Relaxed structures: amorphous Al0.9La0.1O0.91N0.39 on GaN

The learned potential PET-MAD made the insulator by melting and quenching. DFT then relaxed each cell, the stacks only partly.

A periodic stack with two interfaces, and hydrogen caps where the channel is cut (Al54Ga120H18La6N146O60), relaxed in r2SCAN:
404
Lattice="9.5674 5.5237 0 -9.5674 5.5237 0 0 0 48.3783" pbc="T T T"
Ga -1.649 2.781 0.044
Ga 9.499 5.542 0.012
Ga -1.638 8.298 0.05
Ga 4.755 2.749 0.145
Ga 1.578 2.774 0.126
Ga -6.396 5.488 0.057
Ga 3.153 5.528 0.08
Ga 6.326 5.492 0.06
N -0.028 1.859 0.64
N -4.799 4.577 0.636
N -1.641 4.624 0.603
N -0.04 7.366 0.604
N 1.535 10.132 0.601
N 1.547 4.61 0.687
N 4.736 4.579 0.716
N 7.942 4.602 0.687
N -6.404 7.345 0.683
N -3.217 7.359 0.659
N 3.163 7.384 0.652
N 6.334 7.354 0.657
Ga -0.009 1.843 2.603
Ga -4.775 4.595 2.573
Ga -1.602 4.614 2.559
Ga 1.585 4.611 2.614
Ga 4.778 4.603 2.637
Ga 7.968 4.601 2.614
Ga -6.38 7.36 2.631
Ga -3.188 7.355 2.6
Ga -0.001 7.362 2.57
Ga 3.191 7.376 2.587
Ga 6.365 7.368 2.594
Ga 1.585 10.122 2.575
N 0 0 3.237
N -4.784 2.762 3.237
N -1.595 2.762 3.237
N 1.595 2.762 3.237
N 4.784 2.762 3.237
N -6.378 5.524 3.237
N -3.189 5.524 3.237
N 0 5.524 3.237
N 3.189 5.524 3.237
N 6.378 5.524 3.237
N -1.595 8.286 3.237
N 1.595 8.286 3.237
Ga 0 0 5.194
Ga -4.784 2.762 5.194
Ga -1.595 2.762 5.194
Ga 1.595 2.762 5.194
Ga 4.784 2.762 5.194
Ga -6.378 5.524 5.194
Ga -3.189 5.524 5.194
Ga 0 5.524 5.194
Ga 3.189 5.524 5.194
Ga 6.378 5.524 5.194
Ga -1.595 8.286 5.194
Ga 1.595 8.286 5.194
N -3.189 1.841 5.835
N 0 1.841 5.835
N 3.189 1.841 5.835
N -7.973 4.603 5.835
N -4.784 4.603 5.835
N -1.595 4.603 5.835
N 1.595 4.603 5.835
N 4.784 4.603 5.835
N 7.973 4.603 5.835
N -3.189 7.365 5.835
N 0 7.365 5.835
N 3.189 7.365 5.835
Ga -3.189 1.841 7.792
Ga 0 1.841 7.792
Ga 3.189 1.841 7.792
Ga -7.973 4.603 7.792
Ga -4.784 4.603 7.792
Ga -1.595 4.603 7.792
Ga 1.595 4.603 7.792
Ga 4.784 4.603 7.792
Ga 7.973 4.603 7.792
Ga -3.189 7.365 7.792
Ga 0 7.365 7.792
Ga 3.189 7.365 7.792
N 0 0 8.432
N -4.784 2.762 8.432
N -1.595 2.762 8.432
N 1.595 2.762 8.432
N 4.784 2.762 8.432
N -6.378 5.524 8.432
N -3.189 5.524 8.432
N 0 5.524 8.432
N 3.189 5.524 8.432
N 6.378 5.524 8.432
N -1.595 8.286 8.432
N 1.595 8.286 8.432
Ga 0 0 10.389
Ga -4.784 2.762 10.389
Ga -1.595 2.762 10.389
Ga 1.595 2.762 10.389
Ga 4.784 2.762 10.389
Ga -6.378 5.524 10.389
Ga -3.189 5.524 10.389
Ga 0 5.524 10.389
Ga 3.189 5.524 10.389
Ga 6.378 5.524 10.389
Ga -1.595 8.286 10.389
Ga 1.595 8.286 10.389
N -3.189 1.841 11.029
N 0 1.841 11.029
N 3.189 1.841 11.029
N -7.973 4.603 11.029
N -4.784 4.603 11.029
N -1.595 4.603 11.029
N 1.595 4.603 11.029
N 4.784 4.603 11.029
N 7.973 4.603 11.029
N -3.189 7.365 11.029
N 0 7.365 11.029
N 3.189 7.365 11.029
H -3.189 1.841 12.049
H 0 1.841 12.049
H 3.189 1.841 12.049
H -7.973 4.603 12.049
H -1.595 4.603 12.049
H 4.784 4.603 12.049
H -3.189 7.365 12.049
H 0 7.365 12.049
H 3.189 7.365 12.049
H -3.189 1.841 16.009
H 0 1.841 16.009
H 3.189 1.841 16.009
H -7.973 4.603 16.009
H -1.595 4.603 16.009
H 4.784 4.603 16.009
H -3.189 7.365 16.009
H 0 7.365 16.009
H 3.189 7.365 16.009
N -3.189 1.841 17.029
N 0 1.841 17.029
N 3.189 1.841 17.029
N -7.973 4.603 17.029
N -4.784 4.603 17.029
N -1.595 4.603 17.029
N 1.595 4.603 17.029
N 4.784 4.603 17.029
N 7.973 4.603 17.029
N -3.189 7.365 17.029
N 0 7.365 17.029
N 3.189 7.365 17.029
Ga 0 0 17.669
Ga -4.784 2.762 17.669
Ga -1.595 2.762 17.669
Ga 1.595 2.762 17.669
Ga 4.784 2.762 17.669
Ga -6.378 5.524 17.669
Ga -3.189 5.524 17.669
Ga 0 5.524 17.669
Ga 3.189 5.524 17.669
Ga 6.378 5.524 17.669
Ga -1.595 8.286 17.669
Ga 1.595 8.286 17.669
N 0 0 19.626
N -4.784 2.762 19.626
N -1.595 2.762 19.626
N 1.595 2.762 19.626
N 4.784 2.762 19.626
N -6.378 5.524 19.626
N -3.189 5.524 19.626
N 0 5.524 19.626
N 3.189 5.524 19.626
N 6.378 5.524 19.626
N -1.595 8.286 19.626
N 1.595 8.286 19.626
Ga -3.189 1.841 20.266
Ga 0 1.841 20.266
Ga 3.189 1.841 20.266
Ga -7.973 4.603 20.266
Ga -4.784 4.603 20.266
Ga -1.595 4.603 20.266
Ga 1.595 4.603 20.266
Ga 4.784 4.603 20.266
Ga 7.973 4.603 20.266
Ga -3.189 7.365 20.266
Ga 0 7.365 20.266
Ga 3.189 7.365 20.266
N -3.189 1.841 22.223
N 0 1.841 22.223
N 3.189 1.841 22.223
N -7.973 4.603 22.223
N -4.784 4.603 22.223
N -1.595 4.603 22.223
N 1.595 4.603 22.223
N 4.784 4.603 22.223
N 7.973 4.603 22.223
N -3.189 7.365 22.223
N 0 7.365 22.223
N 3.189 7.365 22.223
Ga 0 0 22.863
Ga -4.784 2.762 22.863
Ga -1.595 2.762 22.863
Ga 1.595 2.762 22.863
Ga 4.784 2.762 22.863
Ga -6.378 5.524 22.863
Ga -3.189 5.524 22.863
Ga 0 5.524 22.863
Ga 3.189 5.524 22.863
Ga 6.378 5.524 22.863
Ga -1.595 8.286 22.863
Ga 1.595 8.286 22.863
N 0 0 24.82
N -4.784 2.762 24.82
N -1.595 2.762 24.82
N 1.595 2.762 24.82
N 4.784 2.762 24.82
N -6.378 5.524 24.82
N -3.189 5.524 24.82
N 0 5.524 24.82
N 3.189 5.524 24.82
N 6.378 5.524 24.82
N -1.595 8.286 24.82
N 1.595 8.286 24.82
Ga 0.002 1.841 25.449
Ga -4.794 4.597 25.412
Ga -1.592 4.606 25.404
Ga 1.617 4.6 25.437
Ga -3.184 7.393 25.445
Ga 6.375 7.361 25.449
Ga 4.791 4.609 25.513
Ga 7.97 4.603 25.49
Ga -6.366 7.364 25.465
Ga 0.016 7.383 25.487
Ga 3.175 7.357 25.513
Ga 1.607 10.108 25.478
N -4.778 4.588 27.33
N -1.577 4.638 27.332
N -3.168 1.859 27.388
N 0.006 1.853 27.417
N 1.673 4.584 27.363
N -6.341 7.365 27.395
N -3.138 7.426 27.365
N 0.081 7.378 27.448
N 1.645 10.08 27.415
N 4.856 4.638 27.473
N 3.203 7.34 27.49
N -1.555 10.137 27.46
Ga -3.212 5.573 27.812
Ga 0.077 5.513 27.875
Ga -4.765 2.77 27.988
Ga -1.587 2.803 27.96
Ga 1.636 2.758 27.973
Ga -9.503 5.52 27.996
Ga -6.334 5.515 28.033
Ga 6.45 5.566 28.12
Ga -4.728 8.31 28.146
Ga -1.544 8.269 28.117
Ga 3.247 5.486 28.189
Ga 1.657 8.273 28.276
O 0 5.039 29.674
O -3.228 5.626 29.662
O -1.928 3.168 29.789
O -9.102 5.463 29.831
O 1.535 2.651 29.885
O -4.744 2.842 29.888
N -6.213 5.526 29.95
O 6.673 6.082 29.929
O -1.176 8.34 29.907
N -4.677 8.167 29.984
N 3.047 5.225 30.063
Al -1.71 4.878 30.199
N 1.815 8.375 30.337
Al -4.65 6.432 30.503
Al -7.76 6.484 30.489
Al -3.188 2.215 30.569
Al 1.447 4.346 30.552
Al 0.032 9.4 30.641
Al -6.09 3.805 30.71
Al 4.331 4.029 31.014
Al 2.411 6.695 31.217
O -1.711 5.504 31.746
Al 7.075 5.552 31.679
O 5.767 4.448 31.944
N -0.993 10.043 32.049
N 1.3 5.319 32.146
O -4.345 6.426 32.229
O -7.727 6.555 32.186
O -5.324 3.928 32.3
La -2.479 7.976 32.305
N -2.834 1.825 32.354
O 3.313 3.519 32.447
N 3.603 6.747 32.585
Al -0.367 5.41 32.808
Al 4.92 7.898 33.075
Al 2.909 5.149 33.224
Al 2.814 2.019 33.334
Al -4.619 5.179 33.508
O -0.84 6.865 33.715
La -9.275 5.475 33.758
Al -2.112 2.766 34.014
O -1.092 4.301 34.04
O -6.073 6.094 34.217
O 1.545 2.477 34.41
N -3.815 3.398 34.399
O 5.013 3.221 34.852
O 3.109 5.315 34.949
Al -1.694 5.812 34.862
O -3.476 5.88 34.929
O 0.386 9.192 35.096
N -1.144 1.694 35.245
Al 4.575 4.724 35.728
Al 0.59 2.143 35.792
La 1.484 6.969 35.814
Al -6.542 5.722 35.898
Al -3.992 4.339 36.014
O -8.297 5.918 36.146
N -5.748 4.235 36.338
O -0.769 6.207 36.254
Al -4.581 7.878 36.364
N 6.001 5.495 36.667
Al 7.535 6.516 36.709
Al 0.409 9.881 36.727
O -2.922 7.866 37.038
O -5.918 6.913 37.054
O 4.203 3.794 37.204
O 1.149 2.899 37.257
O 3.683 7.228 37.287
O -2.84 4.909 37.356
Al -1.897 6.464 37.531
N 8.516 5.092 37.632
N 1.242 8.543 37.646
Al 6.895 4.064 37.698
Al 3.091 8.83 37.683
O -2.888 2.231 37.879
Al 5.178 6.69 37.926
O 1.289 5.75 38.008
Al 2.383 1.999 38.204
Al 0.956 4.142 38.561
Al -2.374 3.771 38.751
Al 0.739 7.196 38.828
Al 4.325 4.187 38.915
O -0.684 3.902 39.039
O -8.139 6.242 39.009
O -1.078 7.026 38.988
O -6.192 4.028 39.245
Al 9.242 5.5 39.321
N 2.693 3.399 39.403
N 6.151 3.701 39.363
N 4.697 5.941 39.589
O -3.392 4.437 40.026
Al -7.393 5.054 40.159
O 7.855 6.112 40.29
Al 6.291 5.244 40.411
O 1.636 7.212 40.393
Al -4.988 4.002 40.6
N 0.462 9.965 40.602
Al 3.427 6.69 40.791
La -2.668 7.4 40.806
Al 2.995 3.261 41.219
Al 0.751 8.388 41.445
N -6.168 5.275 41.488
N 4.146 8.082 41.68
O 3.076 5.12 41.785
O 1.585 2.549 41.93
N -5.007 7.974 41.986
O 6.529 4.603 42.081
O -0.702 7.622 42.127
La 8.757 5.663 42.523
Al -6.231 3.783 42.794
Al -5.649 6.383 42.872
O 1.552 8.916 42.953
Al 5.473 3.592 43.095
Al 3.017 5.411 43.501
Al 1.561 2.688 43.605
N -5.296 4.878 43.966
O 0.228 1.846 44.237
O 3.002 1.852 44.235
O 1.726 4.358 44.237
O 4.5 4.673 44.182
O 2.658 6.916 44.271
O -3.237 8.144 44.282
La 0.157 7.761 44.414
O -0.881 9.752 44.357
O 7.334 6.563 44.618
Al -0.793 1.572 45.538
Al -4.838 4.683 45.664
Al 7.74 4.651 45.753
Al -3.265 7.43 45.831
Al 4.652 4.591 45.936
Al 6.255 7.206 45.882
Al -6.427 7.282 45.942
Al 3.123 7.302 45.904
Al 1.618 4.573 45.993
N 4.739 8.26 46.318
N -3.466 5.734 46.388
O 4.641 2.798 46.508
O 0.189 5.379 46.505
N 6.165 5.401 46.549
O 1.699 8.145 46.508
O -1.834 2.561 46.588
O 1.829 2.835 46.606
N 3.162 5.479 46.56
O -6.275 5.667 46.597
O 9.064 5.66 46.583
O -1.911 8.45 46.563
Ga -3.236 5.527 48.22
Ga -0.045 5.524 48.31
Ga 1.556 8.28 48.325
Ga 4.756 8.281 48.308

A periodic stack with two interfaces, and hydrogen caps where the channel is cut (Al54Ga120H18La6N146O60), relaxed in r2SCAN:
404
Lattice="9.5674 5.5237 0 -9.5674 5.5237 0 0 0 47.8456" pbc="T T T"
Ga -0.024 0.061 0.033
Ga -1.606 2.792 0.002
Ga 6.366 5.558 0.042
Ga 1.597 8.369 0
Ga -3.181 5.518 0.057
Ga 0.029 5.579 0.072
Ga -1.598 8.315 0.058
N -3.204 1.866 0.641
N -0.012 1.881 0.645
N 3.179 1.889 0.62
N -1.566 4.635 0.647
N 4.766 4.634 0.588
N -7.983 4.685 0.624
N -3.175 7.37 0.645
N -4.786 4.621 0.668
N 1.615 4.637 0.659
N 7.951 4.643 0.669
N 0.007 7.419 0.65
N 3.166 7.405 0.658
Ga -3.194 1.848 2.593
Ga 0.002 1.848 2.591
Ga 3.188 1.844 2.563
Ga -7.967 4.619 2.577
Ga -4.79 4.604 2.59
Ga -1.593 4.607 2.603
Ga 1.604 4.603 2.598
Ga 4.777 4.602 2.571
Ga 7.971 4.611 2.613
Ga -3.191 7.365 2.591
Ga 0.004 7.374 2.604
Ga 3.187 7.371 2.594
N 0 0 3.237
N -4.784 2.762 3.237
N -1.595 2.762 3.237
N 1.595 2.762 3.237
N 4.784 2.762 3.237
N -6.378 5.524 3.237
N -3.189 5.524 3.237
N 0 5.524 3.237
N 3.189 5.524 3.237
N 6.378 5.524 3.237
N -1.595 8.286 3.237
N 1.595 8.286 3.237
Ga 0 0 5.194
Ga -4.784 2.762 5.194
Ga -1.595 2.762 5.194
Ga 1.595 2.762 5.194
Ga 4.784 2.762 5.194
Ga -6.378 5.524 5.194
Ga -3.189 5.524 5.194
Ga 0 5.524 5.194
Ga 3.189 5.524 5.194
Ga 6.378 5.524 5.194
Ga -1.595 8.286 5.194
Ga 1.595 8.286 5.194
N -3.189 1.841 5.835
N 0 1.841 5.835
N 3.189 1.841 5.835
N -7.973 4.603 5.835
N -4.784 4.603 5.835
N -1.595 4.603 5.835
N 1.595 4.603 5.835
N 4.784 4.603 5.835
N 7.973 4.603 5.835
N -3.189 7.365 5.835
N 0 7.365 5.835
N 3.189 7.365 5.835
Ga -3.189 1.841 7.792
Ga 0 1.841 7.792
Ga 3.189 1.841 7.792
Ga -7.973 4.603 7.792
Ga -4.784 4.603 7.792
Ga -1.595 4.603 7.792
Ga 1.595 4.603 7.792
Ga 4.784 4.603 7.792
Ga 7.973 4.603 7.792
Ga -3.189 7.365 7.792
Ga 0 7.365 7.792
Ga 3.189 7.365 7.792
N 0 0 8.432
N -4.784 2.762 8.432
N -1.595 2.762 8.432
N 1.595 2.762 8.432
N 4.784 2.762 8.432
N -6.378 5.524 8.432
N -3.189 5.524 8.432
N 0 5.524 8.432
N 3.189 5.524 8.432
N 6.378 5.524 8.432
N -1.595 8.286 8.432
N 1.595 8.286 8.432
Ga 0 0 10.389
Ga -4.784 2.762 10.389
Ga -1.595 2.762 10.389
Ga 1.595 2.762 10.389
Ga 4.784 2.762 10.389
Ga -6.378 5.524 10.389
Ga -3.189 5.524 10.389
Ga 0 5.524 10.389
Ga 3.189 5.524 10.389
Ga 6.378 5.524 10.389
Ga -1.595 8.286 10.389
Ga 1.595 8.286 10.389
N -3.189 1.841 11.029
N 0 1.841 11.029
N 3.189 1.841 11.029
N -7.973 4.603 11.029
N -4.784 4.603 11.029
N -1.595 4.603 11.029
N 1.595 4.603 11.029
N 4.784 4.603 11.029
N 7.973 4.603 11.029
N -3.189 7.365 11.029
N 0 7.365 11.029
N 3.189 7.365 11.029
H -3.189 1.841 12.049
H 0 1.841 12.049
H 3.189 1.841 12.049
H -7.973 4.603 12.049
H -1.595 4.603 12.049
H 4.784 4.603 12.049
H -3.189 7.365 12.049
H 0 7.365 12.049
H 3.189 7.365 12.049
H -3.189 1.841 16.009
H 0 1.841 16.009
H 3.189 1.841 16.009
H -7.973 4.603 16.009
H -1.595 4.603 16.009
H 4.784 4.603 16.009
H -3.189 7.365 16.009
H 0 7.365 16.009
H 3.189 7.365 16.009
N -3.189 1.841 17.029
N 0 1.841 17.029
N 3.189 1.841 17.029
N -7.973 4.603 17.029
N -4.784 4.603 17.029
N -1.595 4.603 17.029
N 1.595 4.603 17.029
N 4.784 4.603 17.029
N 7.973 4.603 17.029
N -3.189 7.365 17.029
N 0 7.365 17.029
N 3.189 7.365 17.029
Ga 0 0 17.669
Ga -4.784 2.762 17.669
Ga -1.595 2.762 17.669
Ga 1.595 2.762 17.669
Ga 4.784 2.762 17.669
Ga -6.378 5.524 17.669
Ga -3.189 5.524 17.669
Ga 0 5.524 17.669
Ga 3.189 5.524 17.669
Ga 6.378 5.524 17.669
Ga -1.595 8.286 17.669
Ga 1.595 8.286 17.669
N 0 0 19.626
N -4.784 2.762 19.626
N -1.595 2.762 19.626
N 1.595 2.762 19.626
N 4.784 2.762 19.626
N -6.378 5.524 19.626
N -3.189 5.524 19.626
N 0 5.524 19.626
N 3.189 5.524 19.626
N 6.378 5.524 19.626
N -1.595 8.286 19.626
N 1.595 8.286 19.626
Ga -3.189 1.841 20.266
Ga 0 1.841 20.266
Ga 3.189 1.841 20.266
Ga -7.973 4.603 20.266
Ga -4.784 4.603 20.266
Ga -1.595 4.603 20.266
Ga 1.595 4.603 20.266
Ga 4.784 4.603 20.266
Ga 7.973 4.603 20.266
Ga -3.189 7.365 20.266
Ga 0 7.365 20.266
Ga 3.189 7.365 20.266
N -3.189 1.841 22.223
N 0 1.841 22.223
N 3.189 1.841 22.223
N -7.973 4.603 22.223
N -4.784 4.603 22.223
N -1.595 4.603 22.223
N 1.595 4.603 22.223
N 4.784 4.603 22.223
N 7.973 4.603 22.223
N -3.189 7.365 22.223
N 0 7.365 22.223
N 3.189 7.365 22.223
Ga 0 0 22.863
Ga -4.784 2.762 22.863
Ga -1.595 2.762 22.863
Ga 1.595 2.762 22.863
Ga 4.784 2.762 22.863
Ga -6.378 5.524 22.863
Ga -3.189 5.524 22.863
Ga 0 5.524 22.863
Ga 3.189 5.524 22.863
Ga 6.378 5.524 22.863
Ga -1.595 8.286 22.863
Ga 1.595 8.286 22.863
N 0 0 24.82
N -4.784 2.762 24.82
N -1.595 2.762 24.82
N 1.595 2.762 24.82
N 4.784 2.762 24.82
N -6.378 5.524 24.82
N -3.189 5.524 24.82
N 0 5.524 24.82
N 3.189 5.524 24.82
N 6.378 5.524 24.82
N -1.595 8.286 24.82
N 1.595 8.286 24.82
Ga 4.779 4.597 25.441
Ga -6.388 7.356 25.432
Ga -3.184 1.841 25.483
Ga -0.005 1.839 25.46
Ga -7.976 4.606 25.478
Ga -4.769 4.609 25.473
Ga -1.594 4.611 25.505
Ga 1.589 4.603 25.463
Ga -3.174 7.347 25.468
Ga -0.001 7.359 25.471
Ga 3.186 7.358 25.464
Ga -1.592 10.119 25.454
N -0.016 1.828 27.394
N -4.744 4.585 27.403
N 1.595 4.579 27.42
N 4.767 4.554 27.373
N -6.426 7.306 27.356
N -3.132 7.286 27.397
N 0.012 7.338 27.433
N 3.173 7.314 27.426
N -1.606 10.081 27.383
N 1.584 10.107 27.443
N -1.551 4.596 27.473
N 6.389 7.335 27.49
Ga 1.59 2.72 27.989
Ga -6.36 5.491 28.019
Ga 3.197 5.465 28.027
Ga 6.362 5.452 27.989
Ga -4.774 8.168 27.963
Ga -1.596 8.25 28.044
Ga 1.586 8.265 28.034
Ga 4.771 8.271 28.044
Ga -1.575 2.759 28.082
Ga 0.051 5.524 28.145
Ga 9.533 5.507 28.106
Ga -3.151 5.472 28.228
O 6.214 4.983 29.836
N -4.849 7.964 29.768
O 4.49 8.242 29.847
O 1.268 2.839 29.87
O 3.206 4.986 29.913
O -6.136 5.274 29.873
N 9.152 5.73 29.912
O -1.246 8.453 29.919
O -1.415 3.009 30.015
O 1.599 8.315 29.957
N 0.22 5.646 30.141
N -3.107 5.377 30.165
Al 4.727 4.09 30.368
Al -0.072 1.834 30.545
Al 7.877 4.597 30.494
Al -4.709 6.356 30.528
Al 3.103 9.131 30.501
Al 1.674 4.414 30.639
Al -1.403 4.816 30.697
Al 0.121 7.538 30.744
La -3.54 2.855 31.696
O 4.748 3.896 32.141
O -6.148 3.653 32.191
O 7.444 5.033 32.168
O -5.422 6.668 32.158
O 0 1.749 32.335
O 1.969 3.692 32.347
O -1.028 4.307 32.369
O 4.858 6.594 32.401
O -0.135 7.79 32.417
Al 3.593 2.709 32.842
Al 5.767 5.174 32.799
Al 0.304 3.367 33.134
Al -5.607 5.099 33.065
O -3.911 4.565 33.173
Al 8.588 6.014 33.218
O -2.234 1.632 33.764
Al -0.276 8.308 34.097
La 3.347 7.206 34.237
N -6.74 5.622 34.333
N -0.298 10.331 34.372
O 5.604 5.12 34.54
O 3.946 2.713 34.6
La -2.191 4.953 34.669
O 0.154 3.703 34.816
N 1.421 8.244 34.879
Al 1.494 10.141 34.927
Al 6.39 6.664 35.137
O -1.393 7.231 35.096
Al 4.349 4.226 35.517
Al -5.717 6.458 35.541
O 3.189 5.531 35.877
N 5.172 7.662 35.947
N -4.452 5.19 36.069
Al 8.999 5.319 36.223
O 0.317 1.427 36.51
Al -0.026 3.166 36.54
O 7.38 6.274 36.54
O -1.78 3.59 36.657
Al 1.397 8.282 36.726
O -1.684 9.47 36.665
Al -5.084 3.554 36.877
Al -1.575 7.738 36.877
N 1.203 10.168 36.869
O -6.298 7.081 37.112
N 4.965 4.077 37.171
O 3.051 8.005 37.376
Al 6.575 4.864 37.511
Al 3.946 6.297 37.486
Al -2.849 2.343 37.58
Al -3.488 5.377 37.621
Al -7.938 6.352 37.624
O 0.056 7.572 37.589
N -3.102 7.118 37.845
Al -4.799 7.952 37.897
N 0.773 3.556 38.186
N -3.948 3.771 38.373
O 5.629 6.431 38.393
Al 2.446 4.026 38.592
O 2.979 5.643 38.875
O -1.713 1.995 38.989
O 7.38 4.651 39.06
O 3.701 2.922 39.29
O -8.117 6.094 39.335
Al -0.508 3.232 39.511
La 0.612 9.309 39.501
Al 6.811 6.291 39.924
O -1.745 4.58 39.995
Al -3.457 3.817 40.15
O -1.219 7.879 40.279
Al -2.575 9.003 40.364
Al -1.14 6.154 40.667
O -3.367 2.199 40.995
O 0.093 2.49 41.008
Al 4.004 2.563 41
Al 1.245 1.007 41.118
O 0.493 5.645 41.123
O -3.765 7.807 41.085
O -4.464 4.746 41.169
O 1.901 8.403 41.202
O 0 10.713 41.277
N 6.735 5.05 41.385
La 2.831 6.169 41.38
O -6.605 6.832 41.556
N 3.739 3.972 42.15
O -1.663 6.301 42.438
Al 8.304 5.027 42.533
Al 5.401 4.644 42.653
Al -3.103 7.322 42.73
Al -0.305 2.43 42.764
Al -4.894 4.664 42.794
Al 6.22 7.406 42.76
Al 0.041 5.674 42.875
Al 1.51 8.639 42.885
O 1.02 1.334 43.076
N -1.67 1.235 43.392
N 4.897 6.311 43.391
O -3.594 3.56 43.547
O -6.444 3.913 43.512
N 1.336 6.852 43.509
N -2.924 9.005 43.521
N 0.047 4.005 43.601
O -4.414 6.289 43.586
O 0.032 9.508 43.575
La 2.686 2.491 43.865
Al -1.597 1.077 45.218
Al 4.67 6.511 45.156
Al -3.257 3.642 45.296
Al -6.379 3.822 45.316
Al 1.55 6.635 45.28
Al -3.109 9.112 45.287
Al -0.027 9.374 45.32
Al -0.049 3.86 45.374
Al -4.58 6.383 45.396
N -1.647 2.841 45.917
N -6.143 5.549 45.874
O 6.341 5.575 45.884
O 3.135 5.89 45.931
N -4.527 8.152 45.909
N 4.739 8.268 45.892
N 1.547 8.471 45.916
O 1.343 2.966 46.005
O -3.244 5.311 45.996
O 9.219 5.53 45.978
O 0.259 5.561 46.048
O -1.519 8.631 46.037
Ga -6.365 5.592 47.737
Ga -4.813 2.793 47.823
Ga 1.593 2.796 47.809
Ga 4.773 2.769 47.754
Ga 3.167 5.576 47.839
